Relaxed surfaces of Ti5In2O2 (Imma)

Miller indices refer to the conventional cell with roughly a = 5.9 Å, b = 15.8 Å, c = 6.0 Å. A slab's termination, or an adsorbate's site, needn't be the most stable one. Unless it was free, the lattice is the bulk crystal's, which may come from another functional.

A (011) slab (16 In, 16 O and 40 Ti atoms), relaxed in PBEsol:
72
Lattice="8.998 0 0 -3.8179 11.0832 0 0 0 25.8232" pbc="T T F"
O 6.954 2.393 7.761
Ti 5.163 1.787 7.939
In 4.388 4.667 7.967
Ti 3.294 7.335 8.031
In 2.497 10.109 7.955
O 3.462 1.204 8.649
O 1.612 6.745 8.73
Ti 7.983 1.189 8.838
Ti 7.033 3.98 8.832
Ti 6.012 6.727 8.935
Ti 5.04 9.493 8.938
In -1.137 8.92 9.209
Ti 1.766 0.636 9.375
In 0.824 3.372 9.351
Ti -0.122 6.133 9.366
Ti 4.549 0.03 9.963
Ti 3.616 2.789 9.979
Ti 2.598 5.515 10.043
Ti 1.605 8.33 10.027
O 8.987 0.018 10.198
O -1.892 5.526 10.185
In 6.172 2.125 10.987
Ti 5.283 4.903 10.981
In 4.213 7.654 10.961
Ti 3.349 10.469 10.991
O 3.514 4.285 11.409
O 1.565 9.865 11.382
Ti -0.065 1.528 11.603
Ti -1.002 4.295 11.589
Ti -1.986 7.074 11.55
Ti -2.952 9.827 11.562
In 2.813 0.966 12.102
In 0.893 6.51 12.132
Ti -0.1 9.28 12.127
Ti 1.846 3.718 12.161
O 0.035 3.111 12.932
O -1.896 8.646 12.892
Ti 7.237 2.477 13.696
In 6.244 5.247 13.691
Ti 5.291 8.039 13.662
In 4.324 10.791 13.721
Ti -0.859 7.462 14.234
Ti -1.796 10.23 14.22
Ti 1.091 1.93 14.261
Ti 0.125 4.684 14.273
O 5.572 1.892 14.441
O 3.623 7.472 14.414
Ti 3.788 1.288 14.832
Ti 1.854 6.854 14.842
In 0.965 9.633 14.836
In 2.924 4.104 14.863
O 1.968 0.656 15.625
O 0.031 6.231 15.638
Ti 5.532 3.428 15.796
Ti 4.539 6.242 15.781
Ti 3.521 8.968 15.844
Ti 6.406 0.644 15.86
Ti 0.191 0.038 16.449
Ti -1.739 5.625 16.458
In -2.685 8.385 16.472
In -0.724 2.837 16.614
Ti 2.097 2.264 16.885
Ti 1.125 5.03 16.888
Ti 0.104 7.777 16.991
Ti -0.846 10.569 16.985
O 5.525 5.012 17.093
O 3.675 10.553 17.174
Ti 3.843 4.422 17.792
In 4.64 1.648 17.868
In 2.749 7.09 17.856
Ti 1.974 9.971 17.884
O 0.183 9.365 18.062

A (231) slab (20 In, 20 O and 50 Ti atoms), relaxed in PBEsol with the first 33 atoms held:
90
Lattice="8.998 0 0 2.0047 13.0841 0 0 0 26.9688" pbc="T T F"
In 8.15 2.819 11.395
Ti 9.141 9.313 11.42
Ti 0.92 0.548 11.694
O 5.453 0.508 11.733
Ti 1.922 7.09 11.694
In 4.784 11.343 12.043
Ti 3.756 4.755 12.061
O 1.981 9.084 12.307
Ti 7.199 0.328 12.552
In 8.176 6.824 12.571
Ti 1.037 4.535 12.919
O 5.502 4.575 12.88
Ti 2.039 11.077 12.919
In 2.805 2.264 13.219
Ti 3.818 8.854 13.193
O 0 0 13.484
Ti 4.499 0 13.484
Ti 5.501 6.542 13.484
Ti 7.185 4.23 13.776
In 8.198 10.82 13.75
Ti 8.963 2.007 14.05
O 5.5 8.509 14.089
Ti 9.966 8.549 14.05
In 2.827 6.26 14.398
Ti 3.804 12.756 14.417
O 9.022 4.001 14.662
In 6.219 1.741 14.926
Ti 7.247 8.329 14.908
O 5.55 12.577 15.235
Ti 9.081 5.994 15.274
Ti 10.083 12.536 15.274
Ti 1.861 3.771 15.549
In 2.852 10.265 15.574
In 1.178 3.796 7.9
Ti 2.844 1.492 8.306
O 7.359 1.699 8.368
Ti 3.778 8.295 8.423
In 6.589 12.322 8.408
Ti 5.634 5.98 8.679
Ti 7.451 3.561 8.764
O 3.923 10.187 8.781
Ti 8.339 10.142 8.944
Ti 9.139 1.248 8.957
In 10.086 7.898 8.972
Ti 3.868 12.095 9.247
O 7.363 5.538 9.302
Ti 2.833 5.628 9.341
In 4.63 3.401 9.482
Ti 5.675 9.884 9.763
Ti 6.363 1.072 9.899
O 1.88 1.01 9.962
Ti 9.128 5.437 10.16
In 10.145 11.88 10.184
Ti 1.932 3.046 10.599
O 7.408 9.572 10.559
Ti 2.942 9.681 10.553
Ti 3.721 0.884 10.844
In 4.729 7.361 10.882
O 1.93 5.076 11.114
Ti 6.457 5.074 11.133
Ti 7.476 11.59 11.119
Ti 3.523 1.498 15.844
Ti 4.517 8.022 15.806
O 9.059 7.995 15.887
In 6.243 5.708 16.076
Ti 7.288 12.214 16.119
Ti 8.059 3.39 16.402
O 3.605 3.512 16.409
Ti 9.07 10.026 16.385
In 0.854 1.211 16.774
Ti 1.853 7.634 16.846
O 9.121 12.078 17.005
Ti 4.644 12.038 17.066
Ti 5.342 3.182 17.217
In 6.364 9.726 17.387
Ti 7.143 0.997 17.724
Ti 8.182 7.475 17.736
O 3.638 7.564 17.657
Ti 2.675 2.928 18.016
In 0.929 5.153 17.955
Ti 1.862 11.851 18.009
O 7.121 2.901 18.203
Ti 3.575 9.53 18.201
Ti 5.43 7.224 18.276
In 4.422 0.765 18.56
Ti 7.247 4.805 18.572
O 3.648 11.399 18.584
Ti 8.146 11.586 18.647
O 6.99 6.596 19.149
In 9.87 9.328 19.079

A (010) slab (8 In, 8 O and 20 Ti atoms), relaxed in PBEsol with the first 18 atoms held:
36
Lattice="5.8612 0 0 0 5.9342 0 0 0 28.7199" pbc="T T F"
O 0 0 11.337
O 2.931 2.967 11.337
Ti 1.465 4.451 11.284
Ti 4.396 4.451 11.284
Ti 1.465 1.484 11.389
Ti 4.396 1.484 11.389
In 2.931 0.002 13.397
Ti 0 0.058 13.389
Ti 2.931 2.91 13.389
In 0 2.965 13.397
O 2.931 3.006 15.323
Ti 1.465 4.451 15.323
Ti 4.396 4.451 15.323
O 0 5.895 15.323
In 2.931 0.002 17.25
In 0 2.965 17.25
Ti 0 0.058 17.258
Ti 2.931 2.91 17.258
O 0 0.328 7.267
O 2.931 2.639 7.267
Ti 1.465 1.484 7.628
Ti 4.396 1.484 7.628
In 0 2.978 9.344
Ti 2.931 3.108 9.297
Ti 0 5.794 9.297
In 2.931 5.923 9.344
O 0 0.006 19.297
Ti 1.465 1.484 19.279
Ti 4.396 1.484 19.279
O 2.931 2.961 19.297
Ti 1.465 4.451 19.344
Ti 4.396 4.451 19.344
Ti 2.931 3.049 21.306
Ti 0 5.852 21.306
In 2.931 0.049 21.476
In 0 2.918 21.476

A (101) slab (12 In, 12 O and 30 Ti atoms), relaxed in PBEsol with the first 18 atoms held:
54
Lattice="8.3408 0 0 -4.1704 7.9732 0 0 0 25.1672" pbc="T T F"
Ti 4.233 2.052 11.52
O 0.075 3.987 11.533
Ti 4.233 5.921 11.52
O 0.103 0 11.561
O 4.274 0 11.561
Ti 2.188 0.053 11.561
Ti 0.144 2.052 11.601
Ti -1.982 3.987 11.561
O 4.302 3.987 11.588
Ti 0.144 5.921 11.601
Ti 2.188 7.921 11.561
Ti 0.129 0.053 13.646
In 2.213 2.06 13.644
In 6.386 2.06 13.647
Ti 4.299 3.987 13.646
In -1.954 5.913 13.647
In 2.213 5.913 13.644
Ti 0.129 7.921 13.646
O 4.032 3.987 7.11
O 4.231 0.064 7.255
O 0.125 3.987 7.309
O -4.11 7.909 7.255
Ti 2.143 0.029 7.546
Ti 0.005 1.999 7.499
Ti 4.294 2.077 7.541
Ti 2.127 3.987 7.491
Ti 4.294 5.896 7.541
Ti 0.005 5.974 7.499
Ti 2.143 7.945 7.546
Ti 4.249 0.043 9.461
In 6.341 2.045 9.485
In 2.175 2.075 9.505
Ti 0.059 3.987 9.468
In -2 5.928 9.485
In 2.175 5.898 9.505
Ti -4.092 7.93 9.461
O 4.313 0.002 15.698
Ti 6.4 0.047 15.725
Ti 0.136 2.064 15.707
O 4.298 3.987 15.704
Ti 0.136 5.909 15.707
Ti -1.94 7.927 15.725
O -4.028 7.971 15.698
Ti 4.374 2.053 15.786
O 0.208 3.987 15.752
Ti 2.261 3.987 15.788
Ti 4.374 5.92 15.786
Ti 4.42 0.028 17.712
Ti -3.921 7.945 17.712
In 6.422 2.13 17.848
Ti 0.27 3.987 17.771
In -1.919 5.843 17.848
In 2.297 2.005 17.902
In 2.297 5.969 17.902

A (011) slab (8 In, 8 O and 20 Ti atoms), relaxed in PBEsol with the first 13 atoms held:
36
Lattice="5.8612 0 0 2.9306 8.5074 0 0 0 25.1615" pbc="T T F"
Ti 2.931 6.604 10.9
In 5.861 6.578 10.851
Ti 1.465 0.468 11.54
Ti 4.396 0.468 11.54
O 2.931 4.757 11.484
Ti 2.931 2.978 12.25
In 5.861 2.966 12.195
O 2.931 1.035 12.912
In 2.931 7.611 13.628
Ti 5.861 7.599 13.573
Ti 1.465 1.601 14.284
Ti 4.396 1.601 14.284
O 5.861 5.82 14.339
O 5.861 7.396 7.727
Ti 5.861 5.5 8.02
In 2.931 5.605 8.014
O 5.861 3.719 8.739
Ti 4.359 8.012 8.739
Ti 7.364 8.012 8.739
In 2.931 1.925 9.352
Ti 5.861 1.896 9.365
O 5.861 0.022 10.136
Ti 4.393 4.292 10.089
Ti 7.33 4.292 10.089
Ti 5.861 3.972 14.865
In 2.931 4.058 14.909
O 5.861 2.034 15.664
Ti 4.426 6.33 15.739
Ti 7.296 6.33 15.739
Ti 5.861 0.142 16.445
In 2.931 0.179 16.595
Ti 1.491 2.638 16.918
Ti 4.37 2.638 16.918
O 2.931 6.806 17.055
Ti 2.931 5.032 17.747
In 5.861 4.857 17.856

A (120) slab (20 In, 20 O and 50 Ti atoms), relaxed in PBEsol with the first 50 atoms held:
90
Lattice="5.9342 0 0 0 19.7915 0 0 0 28.7979" pbc="T T F"
Ti 4.451 4.08 12.038
In 0.002 6.5 11.998
Ti 2.91 6.507 12.003
Ti 1.484 8.986 12.007
Ti 1.484 13.976 12.038
Ti 3.025 16.402 12.003
In 5.932 16.396 11.998
Ti 4.451 18.881 12.007
Ti 0.058 1.653 12.072
In 2.965 1.66 12.077
Ti 4.451 9.07 12.069
Ti 5.877 11.549 12.072
In 2.969 11.556 12.077
Ti 1.484 18.966 12.069
O 5.895 3.212 13.218
O 2.967 8.16 13.218
O 0.039 13.108 13.218
O 2.967 18.056 13.218
Ti 4.451 2.344 14.399
Ti 0.058 4.771 14.364
In 2.965 4.764 14.359
Ti 1.484 7.25 14.368
Ti 4.451 7.334 14.43
Ti 3.025 9.813 14.434
In 5.932 9.82 14.438
Ti 1.484 12.24 14.399
In 2.969 14.66 14.359
Ti 5.877 14.667 14.364
Ti 4.451 17.146 14.368
Ti 1.484 17.23 14.43
In 0.002 19.716 14.438
Ti 2.91 19.709 14.434
O 3.006 1.476 15.58
O 0 6.424 15.58
O 2.928 11.372 15.58
O 0 16.32 15.58
In 0.002 3.029 16.721
Ti 2.91 3.035 16.725
Ti 1.484 5.514 16.729
Ti 3.025 12.931 16.725
In 5.932 12.924 16.721
Ti 4.451 15.41 16.729
Ti 4.451 0.608 16.76
Ti 4.451 5.599 16.791
In 2.969 8.084 16.8
Ti 5.877 8.078 16.795
Ti 1.484 10.504 16.76
Ti 1.484 15.494 16.791
Ti 0.058 17.973 16.795
In 2.965 17.98 16.8
O 5.879 16.469 8.737
O 2.923 11.474 8.86
In 5.794 3.282 9.386
In 2.944 18.198 9.452
In 2.941 8.131 9.643
In 5.905 13.141 9.562
Ti 4.396 15.626 9.614
Ti 1.485 15.662 9.584
Ti 0.002 18.166 9.634
Ti 1.445 10.614 9.722
Ti 2.968 13.217 9.654
Ti 4.412 0.829 9.792
Ti 1.457 0.912 9.788
Ti 2.794 3.383 9.754
Ti 4.4 5.72 9.799
Ti 4.446 10.675 9.753
O 5.914 9.795 10.833
O 2.952 14.812 10.812
O 2.969 4.883 10.896
O 5.932 19.779 10.861
O 2.985 14.672 17.939
O 2.957 4.692 17.957
O 5.921 9.703 17.955
O 5.921 19.549 17.95
Ti 1.5 13.812 18.962
Ti 4.486 13.806 18.963
Ti 4.501 18.708 18.998
Ti 0.084 1.324 19.071
Ti 1.523 3.774 19.115
Ti 4.473 8.852 19.148
Ti 5.887 11.284 19.075
In 2.984 1.287 19.244
Ti 4.424 3.883 19.158
In 0.004 6.339 19.25
Ti 2.937 6.29 19.207
Ti 1.46 8.805 19.173
In 0.015 16.285 19.214
In 2.952 11.405 19.417
O 5.885 2.994 19.989
O 2.999 8.037 20.049

A (161) slab (20 In, 20 O and 50 Ti atoms), relaxed in PBEsol with the first 39 atoms held:
90
Lattice="8.3408 0 0 -0.1549 14.835 0 0 0 27.0825" pbc="T T F"
O 4.067 7.033 11.3
O 8.237 7.033 11.3
Ti 1.982 7.061 11.344
Ti 3.99 14.451 11.3
Ti -0.011 2.38 11.832
Ti 4.078 2.448 11.789
In 1.958 9.897 11.917
In 6.125 9.9 11.916
Ti 4.093 5.247 12.376
O -0.127 12.669 12.435
Ti 1.93 12.692 12.421
O 3.988 12.716 12.406
Ti 8.263 5.303 12.465
In 6.231 0.65 12.926
In 2.058 0.652 12.924
Ti 4.026 8.17 13.009
Ti -0.062 8.102 13.052
Ti 2.034 3.488 13.497
O 4.119 3.517 13.541
O 8.289 3.517 13.541
Ti 8.212 10.934 13.541
Ti 6.204 3.545 13.586
Ti 8.145 13.766 14.03
Ti 4.056 13.698 14.074
In 2.006 6.383 14.157
In 6.18 6.381 14.159
Ti 8.315 1.73 14.618
O 8.21 9.199 14.647
Ti 4.145 1.787 14.706
O 4.095 9.153 14.677
Ti 6.152 9.176 14.662
Ti 8.248 4.654 15.25
In 1.958 11.968 15.167
In 6.125 11.971 15.165
Ti 4.16 4.585 15.293
Ti 6.101 14.807 15.738
O 0 0 15.782
O 4.17 0 15.782
Ti 4.093 7.418 15.782
Ti 8.221 9.173 7.616
Ti 8.207 12.093 8.183
In 2.005 7.542 8.403
In 6.095 7.56 8.411
Ti 2.043 10.428 8.991
O 4.018 10.449 9.045
Ti 5.985 10.44 9.043
O 8.185 10.412 9.119
Ti -0.03 2.855 9.247
In 2 13.249 9.541
In 6.03 13.266 9.519
Ti 8.232 5.957 9.606
Ti 4.091 5.937 9.656
O 8.264 1.227 10.144
Ti 6.208 1.178 10.162
Ti 8.204 8.741 10.229
Ti 4.037 8.762 10.177
O 4.3 1.287 10.298
In 6.211 4.137 10.569
In 1.992 4.189 10.6
Ti 4.037 11.612 10.788
Ti 8.145 11.572 10.786
Ti 8.177 14.362 11.16
Ti 6.146 6.978 11.336
Ti 2.081 0.046 15.786
Ti 8.252 7.449 15.949
Ti 4.04 10.242 16.289
Ti -0.054 10.268 16.291
In 2.066 2.892 16.399
In 6.232 2.87 16.376
O 3.924 5.737 16.779
Ti -0.116 13.108 16.845
Ti 2.02 5.831 16.922
Ti 4.063 13.089 16.884
O -0.017 5.723 16.989
Ti 4.084 1.149 17.54
In 6.077 8.587 17.531
Ti 0.114 1.069 17.563
In 2.061 8.57 17.563
Ti -0.002 3.952 17.838
O -0.105 11.415 17.944
Ti 2.1 11.374 18.026
O 4.062 11.384 18.023
Ti 6.033 11.397 18.071
In 2.017 14.181 18.666
In 6.107 14.172 18.664
Ti 8.211 9.725 18.886
Ti 6.336 2.043 19.04
O 4.507 2.088 19.048
O 8.16 2.527 19.071
Ti -0.082 12.597 19.472

A (112) slab (16 In, 16 O and 40 Ti atoms), relaxed in PBEsol with the first 29 atoms held:
72
Lattice="8.998 0 0 -3.2233 11.8018 0 0 0 25.831" pbc="T T F"
O -0.048 2.861 10.982
Ti 4.451 2.861 10.982
In 4.666 7.87 11.317
Ti 1.752 1.952 11.369
O 3.498 1.146 11.6
Ti 8.03 1.11 11.643
Ti 1.826 7.056 11.626
In -0.918 6.199 11.948
Ti 5.18 0.274 12.002
Ti 5.406 5.305 12.288
O 3.794 11.206 12.288
In 2.731 4.411 12.627
Ti 5.631 10.336 12.573
Ti -0.013 3.554 12.949
Ti 2.781 9.5 12.932
O -1.684 9.464 12.975
Ti 0.062 8.658 13.207
In 6.146 2.741 13.258
O 1.861 7.749 13.593
Ti 6.36 7.749 13.593
In 0.8 0.956 13.929
Ti 3.66 6.84 13.98
Ti 6.959 0.142 14.238
O 5.407 6.034 14.212
Ti 0.941 5.998 14.255
Ti 7.089 5.162 14.614
In 0.991 11.087 14.56
O -0.072 4.292 14.899
Ti -1.683 10.193 14.899
Ti 1.849 0.496 7.675
O 0.336 11.322 7.695
Ti 4.939 11.344 8.012
Ti 2.104 10.635 8.192
O 3.865 9.59 8.273
Ti -0.678 9.787 8.499
In 2.659 3.028 8.691
O -1.563 8.059 8.663
Ti 5.652 8.808 8.885
Ti -0.024 2.131 9.096
In 6.232 1.359 9.177
Ti 2.823 8.072 9.174
Ti -0.016 7.2 9.485
O 1.805 6.339 9.558
Ti 3.573 0.437 9.665
Ti 3.662 5.49 9.964
In -2.326 11.272 10.158
Ti 0.924 4.65 10.34
Ti 3.855 10.469 10.313
O 5.364 4.604 10.356
Ti 7.148 3.819 10.571
In 0.999 9.652 10.691
Ti 1.765 3.407 15.204
In 4.625 9.271 15.306
Ti 7.909 2.593 15.508
O 3.428 2.532 15.567
Ti 1.858 8.39 15.597
Ti 5.179 1.786 15.773
In -0.968 7.59 15.942
O 6.991 0.844 16.141
Ti 2.507 0.832 16.277
In 2.809 5.827 16.542
Ti 5.541 11.737 16.599
Ti -0.123 4.976 16.777
O -1.718 10.935 16.85
Ti 2.839 10.948 16.875
In 6.053 4.314 17.197
O 1.746 9.406 17.234
Ti -0.035 10.074 17.225
Ti 3.385 3.249 17.458
In 0.704 2.438 17.898
Ti 6.977 1.645 17.952
In 4.332 0.789 18.475

A (021) slab (20 In, 20 O and 50 Ti atoms), relaxed in PBEsol with the first 22 atoms held:
90
Lattice="5.8612 0 0 0 19.8784 0 0 0 26.6011" pbc="T T F"
O 0 3.543 12.11
O 2.931 8.489 12.079
O 0 13.482 12.11
O 2.931 18.475 12.142
Ti 2.931 16.866 13.219
In 2.931 1.892 13.342
Ti 1.465 4.387 13.332
Ti 4.396 4.387 13.332
In 0 6.968 13.263
Ti 2.931 6.995 13.312
Ti 0 11.802 13.289
In 2.931 11.828 13.339
Ti 1.465 14.41 13.269
Ti 4.396 14.41 13.269
In 0 16.905 13.259
Ti 1.465 19.338 13.301
Ti 4.396 19.338 13.301
Ti 0 1.931 13.382
O 0 0.322 14.459
O 2.931 5.315 14.491
O 0 10.308 14.522
O 2.931 15.254 14.491
O 2.931 14.949 7.54
O 0 0.051 7.64
In 0 13.236 8.345
In 0 3.385 8.433
In 2.931 8.406 8.402
Ti 1.44 15.784 8.418
Ti 4.421 15.784 8.418
Ti 1.505 0.84 8.53
Ti 4.356 0.84 8.53
Ti 0 8.262 8.529
Ti 2.931 13.3 8.529
Ti 0 18.211 8.547
In 2.931 18.221 8.549
Ti 2.931 3.354 8.696
Ti 1.422 10.773 8.746
Ti 4.439 10.773 8.746
O 0 16.575 9.612
O 2.931 1.722 9.761
O 0 6.825 9.76
O 2.931 11.716 9.771
Ti 0 5.143 10.783
In 0 0.087 10.933
Ti 2.931 0.08 10.932
Ti 1.467 2.684 10.908
Ti 4.394 2.684 10.908
In 2.931 5.187 10.893
Ti 1.495 7.634 10.871
Ti 4.366 7.634 10.871
Ti 0 15.142 10.927
In 2.931 15.155 10.851
Ti 1.456 12.554 10.96
Ti 4.405 12.554 10.96
In 0 10.017 11.074
Ti 2.931 10.116 11.073
Ti 0 8.685 15.558
In 2.931 8.723 15.578
In 0 3.646 15.734
Ti 2.931 3.63 15.656
Ti 1.468 6.225 15.658
Ti 4.394 6.225 15.658
Ti 1.465 11.125 15.741
Ti 4.396 11.125 15.741
In 0 13.586 15.702
Ti 1.462 16.099 15.682
Ti 4.4 16.099 15.682
In 2.931 18.68 15.673
Ti 0 18.754 15.709
Ti 2.931 13.662 15.802
O 2.931 12.041 16.849
O 0 17.059 16.802
O 2.931 2.15 16.942
O 0 7.071 16.856
Ti 2.931 0.542 17.948
Ti 0 15.411 17.874
Ti 1.426 7.988 18.03
Ti 4.435 7.988 18.03
Ti 1.418 17.947 17.997
Ti 4.443 17.947 17.997
Ti 1.477 3.023 18.099
Ti 4.384 3.023 18.099
In 2.931 5.482 18.144
In 0 10.486 18.11
Ti 2.931 10.581 18.082
Ti 0 5.536 18.156
In 2.931 15.513 18.187
In 0 0.482 18.419
O 2.931 8.826 18.856
O 0 3.805 19.032

A (123) slab (24 In, 24 O and 60 Ti atoms), relaxed in PBEsol with the first 50 atoms held:
108
Lattice="8.998 0 0 -1.3144 16.8926 0 0 0 27.4979" pbc="T T F"
O 3.498 2.439 11.459
Ti 8.03 2.41 11.507
Ti 5.406 6.654 11.495
Ti 2.781 10.899 11.483
O 7.314 10.87 11.531
Ti 0.062 10.109 11.884
Ti 5.18 1.64 11.991
In 2.731 5.824 11.968
In 6.575 14.271 11.964
O 7.017 0.824 12.407
Ti -0.013 5.026 12.419
O 1.861 9.271 12.407
Ti 6.36 9.271 12.407
Ti 3.735 13.515 12.395
Ti 8.855 0.009 12.823
In 6.146 4.271 12.85
In 0.991 12.718 12.846
Ti 3.66 8.432 12.93
Ti 0.941 7.643 13.331
O 5.407 7.672 13.283
Ti 7.315 11.887 13.319
Ti 4.69 16.131 13.307
O 0.225 16.102 13.355
Ti 1.971 15.342 13.709
In 0.8 2.611 13.789
Ti 7.089 6.873 13.815
In 4.64 11.056 13.793
Ti 6.959 1.855 14.219
O -0.072 6.057 14.231
Ti 1.896 10.259 14.244
Ti -0.729 14.503 14.231
O 3.77 14.503 14.231
Ti 1.766 5.242 14.648
In 4.214 1.058 14.67
In 8.055 9.503 14.674
Ti 5.569 13.665 14.754
Ti 1.54 0.227 15.144
Ti 7.913 4.471 15.132
O 7.316 12.904 15.108
O 3.448 4.442 15.18
Ti 2.85 12.875 15.156
Ti 5.194 3.682 15.533
In 2.709 7.844 15.613
Ti 0 12.105 15.64
In 6.549 16.289 15.617
Ti -0.13 7.088 16.044
Ti 2.494 2.844 16.056
O 6.993 2.844 16.056
O 1.837 11.29 16.056
Ti 3.805 15.492 16.068
Ti 1.856 1.175 7.658
O 3.557 0.211 7.849
Ti 8.173 0.238 8.146
In 2.6 3.887 8.26
Ti 4.007 16.494 8.454
O 5.766 15.466 8.7
Ti -0.026 2.917 8.893
Ti 1.232 15.707 8.879
In 6.231 2.244 9.007
Ti 3.716 6.401 9.27
O 0.351 14.024 9.306
Ti 7.562 14.788 9.419
Ti 3.553 1.439 9.638
O 5.403 5.635 9.698
Ti 0.923 5.6 9.789
Ti 4.725 14.107 9.825
Ti 7.134 4.859 10.074
In 4.558 9.07 10.108
In 0.906 0.527 10.293
Ti 1.899 13.308 10.256
Ti 4.46 4.014 10.528
O 3.717 12.452 10.483
O -0.075 4.032 10.605
Ti 5.774 16.677 10.565
Ti 1.901 8.244 10.657
In 8.104 7.526 10.869
Ti 5.592 11.683 11.013
Ti 1.759 3.185 11.14
In 2.908 15.931 11.067
In 6.104 6.327 16.447
Ti 3.67 10.467 16.494
Ti 8.76 2.017 16.593
In 0.955 14.711 16.578
O 1.501 1.256 16.939
Ti 0.816 9.71 16.916
Ti 6.052 1.282 17.008
Ti 3.486 5.447 17.015
O 5.332 9.66 16.992
Ti 7.085 8.956 17.302
Ti 3.195 0.497 17.436
In 4.707 13.072 17.436
In 0.76 4.621 17.5
O 3.655 16.679 17.551
O -0.101 8.087 17.809
Ti 1.783 12.257 17.805
Ti 6.968 3.855 17.864
Ti 4.429 8.078 17.958
In 7.962 11.671 18.329
In 4.223 3.054 18.354
Ti 1.678 7.26 18.397
Ti 5.29 10.664 18.743
O 3.406 6.508 18.809
Ti 7.959 6.529 18.783
Ti 5.08 5.695 19.302
In 2.615 9.923 19.307
O 6.875 5.063 19.363
Ti -0.107 9.15 19.479
In 6.249 8.409 20.143

A (001) slab (24 In, 24 O and 60 Ti atoms), relaxed in PBEsol:
108
Lattice="5.8612 0 0 0 15.9465 0 0 0 32.6178" pbc="T T F"
In 2.931 1.794 7.339
Ti 0 1.926 7.299
O 0 3.817 7.402
Ti 0 5.771 7.414
In 2.931 5.927 7.368
O 0 7.657 7.766
Ti 1.484 3.91 8.805
Ti 4.377 3.91 8.805
Ti 1.503 7.948 8.905
Ti 4.358 7.948 8.905
Ti 1.42 0.266 9.111
Ti 4.442 0.266 9.111
In 0 10.04 10.247
Ti 2.931 10.044 10.242
In 0 13.949 10.178
O 2.931 3.998 10.271
O 2.931 11.984 10.325
Ti 2.931 13.922 10.321
In 0 5.792 10.434
Ti 2.931 5.912 10.417
O 2.931 8.008 10.373
O 2.931 0.007 10.482
Ti 2.931 2.103 10.556
In 0 2.245 10.556
Ti 1.443 12.011 11.75
Ti 4.418 12.011 11.75
Ti 1.458 7.906 11.816
Ti 4.403 7.906 11.816
Ti 1.445 0.088 11.909
Ti 4.417 0.088 11.909
O 0 11.978 13.214
Ti 0 5.924 13.317
In 2.931 5.904 13.334
O 0 7.987 13.298
Ti 0 10.043 13.308
In 2.931 10.065 13.263
In 2.931 13.882 13.326
Ti 0 2.064 13.417
In 2.931 2.06 13.422
O 0 3.997 13.43
Ti 0 13.899 13.403
O 0 15.945 13.392
Ti 1.47 8.043 14.776
Ti 4.391 8.043 14.776
Ti 1.467 4.007 14.878
Ti 4.394 4.007 14.878
Ti 1.472 15.889 14.861
Ti 4.389 15.889 14.861
In 0 10.044 16.238
Ti 2.931 10.036 16.193
Ti 2.931 13.907 16.246
O 2.931 3.995 16.324
In 0 5.945 16.305
O 2.931 7.984 16.266
O 2.931 11.969 16.294
In 0 13.918 16.312
O 2.931 0.011 16.352
In 0 2.07 16.379
Ti 2.931 2.063 16.425
Ti 2.931 5.934 16.372
Ti 1.467 11.98 17.74
Ti 4.394 11.98 17.74
Ti 1.47 0.069 17.842
Ti 4.391 0.069 17.842
Ti 1.472 7.916 17.757
Ti 4.389 7.916 17.757
Ti 0 5.926 19.215
O 0 7.971 19.226
Ti 0 10.037 19.2
In 2.931 10.033 19.196
O 0 11.97 19.187
O 0 0.014 19.32
Ti 0 2.07 19.31
In 2.931 5.909 19.292
Ti 0 13.897 19.301
In 2.931 13.878 19.283
In 2.931 2.091 19.355
O 0 4.005 19.404
Ti 1.445 8.061 20.709
Ti 4.417 8.061 20.709
Ti 1.458 15.88 20.802
Ti 4.403 15.88 20.802
Ti 1.443 4.037 20.868
Ti 4.418 4.037 20.868
O 2.931 7.98 22.136
Ti 2.931 10.076 22.062
In 0 10.218 22.062
O 2.931 0.035 22.245
In 0 13.765 22.183
Ti 2.931 13.886 22.201
O 2.931 4.011 22.293
Ti 2.931 5.949 22.297
O 2.931 11.971 22.347
In 0 2.067 22.371
Ti 2.931 2.071 22.376
In 0 5.976 22.44
Ti 1.42 8.239 23.507
Ti 4.442 8.239 23.507
Ti 1.503 15.921 23.713
Ti 4.358 15.921 23.713
Ti 1.484 11.883 23.813
Ti 4.377 11.883 23.813
O 0 15.63 24.852
O 0 11.79 25.216
Ti 0 13.744 25.203
In 2.931 13.9 25.249
In 2.931 9.768 25.279
Ti 0 9.899 25.319
